Relaxed structures from a DFT study of SiHCl3 adsorbed on amorphous SiO2 with 4.1 OH per nm²

They can include metastable forms and reference structures, such as a clean host or a free molecule. Learned potentials proposed many of the starting structures, and made any amorphous part.

A slab (Cl3H13O60Si30), relaxed in r2SCAN+rVV10 with the first 34 atoms held:
106
Lattice="12.0481 0 0 -0.1842 12.0409 0 0 0 32" pbc="T T F"
H 6.495 8.504 5
H 1.397 2.37 5.221
H 5.891 4.253 5.189
H 11.44 11.547 5.236
O 0.269 11.591 5.618
O 0.771 2.226 5.933
O 8.161 3.645 6.092
H 10.633 4.226 6.212
Si 6.606 3.958 6.436
Si 6.571 8.685 6.449
Si 0.771 0.764 6.654
O 7.192 10.182 6.744
H 2.94 4.14 6.884
Si 9.444 3.98 7.027
O 5.941 2.668 7.147
O 7.549 7.546 7.092
O 5.076 8.57 7.086
O 2.237 0.405 7.21
O 6.488 5.182 7.481
O 9.145 0.083 7.704
O 11.695 0.874 7.784
O 9.067 5.368 7.81
O 3.884 10.753 7.875
O 9.703 2.679 7.951
Si 7.654 6.183 7.968
Si 7.948 10.878 8
Si 3.326 0.06 8.346
Si 10.2 1.178 8.301
Si 4.285 9.267 8.312
O 8.806 9.659 8.647
O 2.967 8.441 8.835
O 6.863 11.426 9.101
O 5.329 9.28 9.562
O 2.308 11.819 9.685
Si 3.023 4.299 8.329
O 3.032 5.896 8.448
O 4.471 1.164 8.659
Si 5.367 2.513 8.668
O 4.39 3.747 8.989
O 1.813 3.611 9.16
O 7.321 6.418 9.537
Si 2.855 7.017 9.566
O 6.533 2.614 9.805
O 10.355 1.098 9.902
Si 9.194 9.472 10.216
O 1.409 6.768 10.264
O 11.732 3.286 10.539
O 10.676 10.004 10.506
O 4.134 7.03 10.576
Si 1.3 3.318 10.671
O 9.001 7.958 10.715
Si 7.106 11.491 10.704
O 9.044 3.183 10.764
Si 10.457 2.372 10.907
Si 4.96 8.402 10.912
O 7.974 0.857 11.039
Si 7.616 2.43 11.002
Si 7.655 7.081 10.966
Si 2.008 0.285 11.139
O 8.171 10.354 11.105
O 1.948 1.918 11.207
O 0.33 11.792 11.373
O 6.405 7.994 11.492
O 1.687 4.572 11.659
Si 1.179 6.125 11.741
O 5.861 11.327 11.721
Si 11.417 10.589 11.816
O 3.969 9.26 11.85
O 7.937 6.049 12.171
O 11.715 6.149 12.345
O 2.761 11.624 12.267
O 10.73 1.847 12.401
O 0.216 9.332 12.377
O 7.14 2.757 12.512
O 1.961 7.197 12.691
O 10.354 11.242 12.881
Si 3.37 10.28 12.956
Cl 4.742 5.021 13.296
Si 1.169 8.463 13.365
H 8.006 10.382 13.441
Si 5.955 11.275 13.373
Si 10.316 0.723 13.476
Si 8.241 6.453 13.73
O 9.704 7.181 13.749
O 8.769 0.987 13.846
Si 11.199 6.607 13.837
O 7.138 10.257 13.844
O 6.247 0.722 13.948
Si 7.384 1.863 13.871
O 2.281 9.505 13.884
O 4.573 10.684 13.937
H 7.03 8.327 14.142
Cl 3.193 2.311 14.433
O 7.12 7.393 14.383
O 0.153 7.76 14.422
O 8.362 5.099 14.627
O 11.297 0.961 14.742
O 11.108 5.322 14.837
Si 3.901 4.147 14.916
H 9.271 4.924 14.924
H 7.532 3.717 15.049
H 11.902 4.817 15.04
O 7.228 2.792 15.162
H 11.246 0.37 15.494
Cl 2.318 5.304 15.54
H 4.853 4.067 16.023

A slab (Cl3H13O60Si30), relaxed in r2SCAN+rVV10 with the first 34 atoms held:
106
Lattice="12.0481 0 0 -0.1842 12.0409 0 0 0 32" pbc="T T F"
H 6.495 8.504 5
H 1.397 2.37 5.221
H 5.891 4.253 5.189
H 11.44 11.547 5.236
O 0.269 11.591 5.618
O 0.771 2.226 5.933
O 8.161 3.645 6.092
H 10.633 4.226 6.212
Si 6.606 3.958 6.436
Si 6.571 8.685 6.449
Si 0.771 0.764 6.654
O 7.192 10.182 6.744
H 2.94 4.14 6.884
Si 9.444 3.98 7.027
O 5.941 2.668 7.147
O 7.549 7.546 7.092
O 5.076 8.57 7.086
O 2.237 0.405 7.21
O 6.488 5.182 7.481
O 9.145 0.083 7.704
O 11.695 0.874 7.784
O 9.067 5.368 7.81
O 3.884 10.753 7.875
O 9.703 2.679 7.951
Si 7.654 6.183 7.968
Si 7.948 10.878 8
Si 3.326 0.06 8.346
Si 10.2 1.178 8.301
Si 4.285 9.267 8.312
O 8.806 9.659 8.647
O 2.967 8.441 8.835
O 6.863 11.426 9.101
O 5.329 9.28 9.562
O 2.308 11.819 9.685
Si 3.015 4.295 8.331
O 3.008 5.892 8.457
O 4.471 1.166 8.66
Si 5.367 2.516 8.67
O 4.386 3.749 8.988
O 1.81 3.595 9.161
O 7.319 6.42 9.534
Si 2.852 7.019 9.571
O 6.528 2.625 9.812
O 10.353 1.094 9.902
Si 9.198 9.473 10.214
O 1.412 6.787 10.286
O 10.684 9.998 10.499
O 11.732 3.273 10.553
O 4.139 7.026 10.571
Si 1.3 3.31 10.675
O 9.003 7.959 10.711
Si 7.108 11.489 10.704
O 9.045 3.18 10.772
Si 10.453 2.361 10.915
Si 4.962 8.398 10.909
O 7.968 0.859 11.03
Si 7.613 2.432 11.008
Si 7.657 7.083 10.961
Si 2.013 0.283 11.142
O 8.18 10.359 11.104
O 1.956 1.916 11.221
O 0.334 11.79 11.37
O 6.409 7.997 11.49
O 1.685 4.571 11.654
O 5.865 11.32 11.727
Si 1.18 6.121 11.751
Si 11.432 10.576 11.808
O 3.967 9.248 11.852
O 7.945 6.047 12.16
O 11.714 6.156 12.35
O 0.245 9.319 12.347
O 2.766 11.617 12.267
O 10.721 1.826 12.406
O 7.142 2.75 12.523
O 1.969 7.173 12.724
O 10.375 11.215 12.885
Si 3.371 10.273 12.956
Cl 4.847 4.962 13.36
Si 1.171 8.458 13.366
Si 5.954 11.274 13.379
Si 10.305 0.694 13.473
H 8.017 10.416 13.496
Si 8.232 6.456 13.719
O 8.744 0.913 13.807
Si 11.187 6.618 13.837
O 9.691 7.193 13.751
Si 7.39 1.842 13.876
O 2.285 9.497 13.888
O 7.136 10.257 13.857
O 4.577 10.665 13.938
O 6.226 0.725 13.951
H 7.037 8.344 14.12
O 7.094 7.401 14.346
O 0.137 7.777 14.418
O 8.34 5.109 14.622
O 11.255 0.952 14.757
O 11.092 5.331 14.834
H 4.133 7.348 14.84
H 9.246 4.927 14.925
H 11.869 4.787 14.989
Si 4.23 5.902 15.046
H 7.526 3.694 15.069
O 7.33 2.744 15.187
H 11.135 0.423 15.547
Cl 2.363 5.185 15.529
Cl 5.442 5.461 16.602

A slab (Cl3H13O60Si30), relaxed in r2SCAN+rVV10 with the first 34 atoms held:
106
Lattice="12.0481 0 0 -0.1842 12.0409 0 0 0 32" pbc="T T F"
H 6.495 8.504 5
H 1.397 2.37 5.221
H 5.891 4.253 5.189
H 11.44 11.547 5.236
O 0.269 11.591 5.618
O 0.771 2.226 5.933
O 8.161 3.645 6.092
H 10.633 4.226 6.212
Si 6.606 3.958 6.436
Si 6.571 8.685 6.449
Si 0.771 0.764 6.654
O 7.192 10.182 6.744
H 2.94 4.14 6.884
Si 9.444 3.98 7.027
O 5.941 2.668 7.147
O 7.549 7.546 7.092
O 5.076 8.57 7.086
O 2.237 0.405 7.21
O 6.488 5.182 7.481
O 9.145 0.083 7.704
O 11.695 0.874 7.784
O 9.067 5.368 7.81
O 3.884 10.753 7.875
O 9.703 2.679 7.951
Si 7.654 6.183 7.968
Si 7.948 10.878 8
Si 3.326 0.06 8.346
Si 10.2 1.178 8.301
Si 4.285 9.267 8.312
O 8.806 9.659 8.647
O 2.967 8.441 8.835
O 6.863 11.426 9.101
O 5.329 9.28 9.562
O 2.308 11.819 9.685
Si 3.015 4.292 8.329
O 3.001 5.888 8.461
O 4.47 1.166 8.66
Si 5.366 2.515 8.669
O 4.387 3.75 8.988
O 1.809 3.579 9.149
O 7.321 6.418 9.536
Si 2.846 7.02 9.57
O 6.529 2.62 9.81
O 10.352 1.093 9.902
Si 9.197 9.472 10.215
O 1.401 6.796 10.277
O 11.73 3.275 10.542
O 10.681 9.998 10.503
O 4.135 7.026 10.569
Si 1.298 3.307 10.664
O 9.001 7.958 10.714
Si 7.107 11.488 10.704
O 9.043 3.18 10.768
Si 10.453 2.363 10.911
Si 4.96 8.398 10.91
O 7.969 0.857 11.035
Si 7.614 2.43 11.006
Si 7.656 7.081 10.966
Si 2.013 0.282 11.143
O 8.176 10.357 11.105
O 1.949 1.915 11.22
O 0.337 11.782 11.377
O 6.405 7.991 11.492
O 1.687 4.577 11.628
Si 1.173 6.123 11.741
O 5.864 11.32 11.725
O 3.966 9.252 11.849
Si 11.427 10.574 11.815
O 7.943 6.046 12.168
O 2.772 11.623 12.266
O 10.723 1.833 12.403
O 11.713 6.144 12.354
O 0.228 9.313 12.364
O 7.143 2.753 12.518
O 1.964 7.172 12.713
O 10.367 11.223 12.885
Si 3.373 10.276 12.954
Cl 4.76 5.004 13.207
Si 1.176 8.454 13.368
Si 5.955 11.271 13.377
Si 10.31 0.704 13.474
H 8.009 10.384 13.462
Si 8.245 6.441 13.728
O 8.755 0.948 13.827
Si 11.201 6.609 13.846
O 9.704 7.178 13.756
O 6.231 0.722 13.949
Si 7.384 1.849 13.873
O 2.281 9.505 13.882
O 7.137 10.254 13.854
O 4.576 10.67 13.938
H 7.015 8.3 14.152
O 7.114 7.365 14.389
O 0.154 7.765 14.427
O 8.374 5.083 14.619
O 11.275 0.954 14.749
H 9.28 4.917 14.929
O 11.125 5.333 14.857
Cl 2.198 3.9 14.983
H 7.556 3.695 15.056
H 11.93 4.848 15.068
Si 3.96 4.961 15.063
O 7.271 2.766 15.175
H 11.213 0.372 15.507
Cl 3.57 6.837 15.724
H 4.856 4.272 15.993

A slab (Cl3H13O60Si30), relaxed in r2SCAN+rVV10 with the first 34 atoms held:
106
Lattice="12.0481 0 0 -0.1842 12.0409 0 0 0 32" pbc="T T F"
H 6.495 8.504 5
H 1.397 2.37 5.221
H 5.891 4.253 5.189
H 11.44 11.547 5.236
O 0.269 11.591 5.618
O 0.771 2.226 5.933
O 8.161 3.645 6.092
H 10.633 4.226 6.212
Si 6.606 3.958 6.436
Si 6.571 8.685 6.449
Si 0.771 0.764 6.654
O 7.192 10.182 6.744
H 2.94 4.14 6.884
Si 9.444 3.98 7.027
O 5.941 2.668 7.147
O 7.549 7.546 7.092
O 5.076 8.57 7.086
O 2.237 0.405 7.21
O 6.488 5.182 7.481
O 9.145 0.083 7.704
O 11.695 0.874 7.784
O 9.067 5.368 7.81
O 3.884 10.753 7.875
O 9.703 2.679 7.951
Si 7.654 6.183 7.968
Si 7.948 10.878 8
Si 3.326 0.06 8.346
Si 10.2 1.178 8.301
Si 4.285 9.267 8.312
O 8.806 9.659 8.647
O 2.967 8.441 8.835
O 6.863 11.426 9.101
O 5.329 9.28 9.562
O 2.308 11.819 9.685
Si 3.014 4.291 8.329
O 2.998 5.886 8.463
O 4.47 1.166 8.66
Si 5.366 2.516 8.669
O 4.388 3.751 8.988
O 1.81 3.573 9.145
O 7.321 6.418 9.536
Si 2.845 7.02 9.57
O 6.529 2.62 9.81
O 10.352 1.093 9.902
Si 9.197 9.471 10.215
O 1.399 6.801 10.276
O 11.73 3.275 10.542
O 10.681 9.996 10.504
O 4.134 7.026 10.569
Si 1.298 3.306 10.661
O 9.001 7.958 10.715
Si 7.107 11.489 10.704
O 9.043 3.18 10.766
Si 10.453 2.364 10.91
Si 4.959 8.397 10.909
O 7.968 0.858 11.037
Si 7.614 2.431 11.006
Si 7.656 7.081 10.966
Si 2.012 0.281 11.143
O 8.177 10.357 11.104
O 1.948 1.914 11.22
O 0.336 11.781 11.377
O 6.405 7.992 11.492
O 1.69 4.578 11.62
Si 1.173 6.123 11.738
O 5.863 11.32 11.723
O 3.965 9.251 11.848
Si 11.426 10.574 11.816
O 7.942 6.047 12.169
O 2.77 11.621 12.267
O 10.723 1.834 12.402
O 11.714 6.14 12.353
O 0.227 9.313 12.368
O 7.145 2.755 12.519
O 1.964 7.171 12.711
O 10.365 11.224 12.884
Si 3.373 10.274 12.955
Cl 4.731 4.978 13.251
Si 1.176 8.452 13.368
Si 5.955 11.272 13.375
Si 10.31 0.705 13.473
H 8.014 10.398 13.47
Si 8.245 6.446 13.73
O 8.756 0.949 13.828
Si 11.203 6.603 13.846
O 9.707 7.175 13.756
O 6.231 0.724 13.946
Si 7.385 1.851 13.874
O 2.283 9.5 13.883
O 7.139 10.258 13.852
O 4.577 10.67 13.937
H 7.02 8.31 14.144
O 7.117 7.377 14.386
O 0.154 7.76 14.427
O 8.366 5.089 14.623
O 11.278 0.956 14.746
Cl 2.127 3.773 14.914
H 9.274 4.916 14.926
O 11.125 5.326 14.855
H 11.924 4.819 15.04
H 7.546 3.696 15.061
Si 3.871 4.855 15.077
O 7.272 2.764 15.178
H 11.217 0.374 15.505
Cl 3.431 6.702 15.788
H 4.754 4.15 16.009
